Relaxed crystal structures

LaFeNi4 (Cmmm), relaxed in r2SCAN:
{"group": "Cmmm", "cell": {"a": 5.153, "b": 8.419, "c": 3.99}, "sites": [["La", "2a", 0, 0, 0], ["Fe", "2c", 0.5, 0, 0.5], ["Ni", "4i", 0, 0.3357, 0], ["Ni", "4f", 0.25, 0.25, 0.5]]}

LaFe2Si2 (I4/mmm), relaxed in r2SCAN:
{"group": "I4/mmm", "cell": {"a": 4.115, "c": 10.131}, "sites": [["La", "2a", 0, 0, 0], ["Fe", "4d", 0, 0.5, 0.25], ["Si", "4e", 0, 0, 0.3688]]}

LaYFe4 (F-43m), relaxed in r2SCAN:
{"group": "F-43m", "cell": {"a": 7.443}, "sites": [["La", "4a", 0, 0, 0], ["Y", "4c", 0.25, 0.25, 0.25], ["Fe", "16e", 0.625, 0.625, 0.625]]}

LaYFe4 (F-43m), relaxed in PBE:
{"group": "F-43m", "cell": {"a": 7.389}, "sites": [["La", "4a", 0, 0, 0], ["Y", "4c", 0.25, 0.25, 0.25], ["Fe", "16e", 0.6245, 0.6245, 0.6245]]}

LaFe3Si2 (P6/mmm), relaxed in r2SCAN:
{"group": "P6/mmm", "cell": {"a": 5.32, "c": 3.792}, "sites": [["La", "1a", 0, 0, 0], ["Fe", "3g", 0.5, 0, 0.5], ["Si", "2c", "1/3", "2/3", 0]]}

LaFePt4 (Cmmm), relaxed in r2SCAN:
{"group": "Cmmm", "cell": {"a": 5.587, "b": 8.9, "c": 4.398}, "sites": [["La", "2a", 0, 0, 0], ["Fe", "2c", 0.5, 0, 0.5], ["Pt", "4i", 0, 0.3394, 0], ["Pt", "4f", 0.25, 0.25, 0.5]]}

LaFePd4 (Cmmm), relaxed in PBE:
{"group": "Cmmm", "cell": {"a": 5.593, "b": 8.85, "c": 4.461}, "sites": [["La", "2a", 0, 0, 0], ["Fe", "2c", 0.5, 0, 0.5], ["Pd", "4i", 0, 0.3419, 0], ["Pd", "4f", 0.25, 0.25, 0.5]]}

LaFeNi4 (P6/mmm), relaxed in r2SCAN:
{"group": "P6/mmm", "cell": {"a": 8.652, "c": 4.007}, "sites": [["La", "1a", 0, 0, 0], ["La", "2c", "1/3", "2/3", 0], ["Fe", "3g", 0.5, 0, 0.5], ["Ni", "6j", 0.3303, 0, 0], ["Ni", "6m", 0.1712, 0.3424, 0.5]]}

LaFeNi2 (C2/m), relaxed in r2SCAN:
{"group": "C2/m", "cell": {"a": 8.49, "b": 5.302, "c": 8.844, "beta": 107.12}, "sites": [["La", "2a", 0, 0, 0], ["La", "4i", 0.1432, 0, 0.4169], ["Fe", "2d", 0, 0.5, 0.5], ["Fe", "4i", 0.5717, 0, 0.238], ["Ni", "4i", 0.3363, 0, -0.0029], ["Ni", "8j", 0.3278, 0.2526, 0.2356]]}

LaFeRh4 (Cmmm), relaxed in PBE:
{"group": "Cmmm", "cell": {"a": 5.48, "b": 8.685, "c": 4.335}, "sites": [["La", "2a", 0, 0, 0], ["Fe", "2c", 0.5, 0, 0.5], ["Rh", "4i", 0, 0.343, 0], ["Rh", "4f", 0.25, 0.25, 0.5]]}

La3Fe2Ni13 (Cmmm), relaxed in r2SCAN:
{"group": "Cmmm", "cell": {"a": 15.278, "b": 8.469, "c": 3.976}, "sites": [["La", "2a", 0, 0, 0], ["La", "4g", 0.3397, 0, 0], ["Fe", "4h", 0.1682, 0, 0.5], ["Ni", "2c", 0.5, 0, 0.5], ["Ni", "4i", 0, 0.3317, 0], ["Ni", "8p", 0.3294, 0.3368, 0], ["Ni", "8q", 0.0821, 0.2448, 0.5], ["Ni", "4f", 0.25, 0.25, 0.5]]}
